Relaxed surfaces of AlTe2Na (Pmc21)

Miller indices refer to the conventional cell with roughly a = 4.4 Å, b = 8.7 Å, c = 7.3 Å. A slab's termination, or an adsorbate's site, needn't be the most stable one. Unless it was free, the lattice is the bulk crystal's, which may come from another functional.

A (130) slab (10 Al, 10 Na and 20 Te atoms), relaxed in r2SCAN with the first 16 atoms held:
40
Lattice="7.3801 0 0 0 15.5485 0 0 0 27.0047" pbc="T T F"
Te 1.108 14.395 11.988
Te 4.385 1.529 12.122
Al 3.72 14.497 12.137
Na 3.782 6.791 12.237
Na 0.092 1.688 12.354
Te 0.695 6.949 12.469
Al 0.03 9.53 12.454
Te 4.798 9.632 12.603
Te 1.108 10.86 14.402
Te 4.385 13.543 14.535
Al 3.72 10.962 14.551
Na 3.782 3.256 14.651
Na 0.092 13.701 14.768
Te 0.695 3.414 14.883
Al 0.03 5.995 14.867
Te 4.798 6.097 15.017
Te 4.909 1.609 7.613
Te 0.542 13.933 7.665
Na 3.536 14.523 7.733
Al 7.158 0.727 8.427
Te 1.164 2.603 9.424
Te 4.194 5.207 9.738
Al 3.836 2.702 9.795
Na 7.216 5.367 9.883
Te 0.572 10.371 9.992
Na 3.632 10.459 9.981
Al 0.05 12.945 10.098
Te 4.801 13.24 10.14
Te 1.111 7.252 16.864
Al 3.74 7.547 16.906
Na 7.322 10.033 17.024
Te 4.262 10.121 17.013
Na 3.526 15.125 17.122
Al 0.145 2.241 17.21
Te 0.504 15.285 17.267
Te 4.855 2.34 17.581
Al 3.468 4.217 18.577
Na 7.226 5.969 19.272
Te 4.232 6.559 19.34
Te 1.219 3.334 19.391

A (120) slab (8 Al, 8 Na and 16 Te atoms), relaxed in r2SCAN with the first 16 atoms held:
32
Lattice="7.3801 0 0 0 12.2535 0 0 0 25.7814" pbc="T T F"
Al 0.03 9.85 10.473
Te 4.798 9.979 10.599
Na 3.782 7.121 10.799
Te 0.695 7.323 10.996
Te 4.385 1.94 11.723
Na 0.092 2.142 11.919
Te 1.108 11.537 12.12
Al 3.72 11.667 12.246
Al 0.03 6.86 13.535
Te 4.798 6.989 13.661
Na 3.782 4.131 13.862
Te 0.695 4.332 14.059
Te 4.385 11.203 14.785
Na 0.092 11.405 14.982
Te 1.108 8.547 15.183
Al 3.72 8.676 15.309
Te 4.838 1.086 7.298
Te 0.543 10.288 7.909
Na 3.602 10.679 7.925
Al 7.131 0.471 8.211
Te 4.18 5.065 8.668
Na 7.194 5.273 8.771
Te 1.135 2.484 8.877
Al 3.811 2.624 9.214
Al 0.121 3.649 16.568
Te 4.825 3.789 16.905
Na 3.504 1 17.011
Te 0.49 1.207 17.113
Al 3.441 5.801 17.57
Na 7.292 7.847 17.856
Te 4.233 8.238 17.873
Te 1.148 5.187 18.483

A (110) slab (6 Al, 6 Na and 12 Te atoms), relaxed in r2SCAN:
24
Lattice="7.3801 0 0 0 9.7563 0 0 0 23.9797" pbc="T T F"
Na 7.253 4.743 7.32
Te 4.253 4.475 7.429
Te 4.838 0.13 7.462
Te 1.195 2.101 8.242
Al 7.188 9.738 8.397
Al 3.857 2.291 8.641
Na 3.9 7.188 8.706
Te 0.736 7.401 8.967
Te 4.471 2.399 11.233
Na 0.229 2.834 11.156
Al 0.032 7.672 11.53
Te 4.777 7.744 11.592
Te 1.087 0.134 12.388
Al 3.722 0.206 12.45
Te 0.781 5.479 12.747
Na 3.919 5.044 12.824
Te 4.426 0.478 15.013
Na 0.21 0.691 15.274
Al 0.167 5.587 15.339
Al 3.498 7.897 15.583
Te 4.885 5.777 15.738
Te 1.148 7.748 16.518
Te 0.562 3.403 16.551
Na 3.563 3.135 16.66
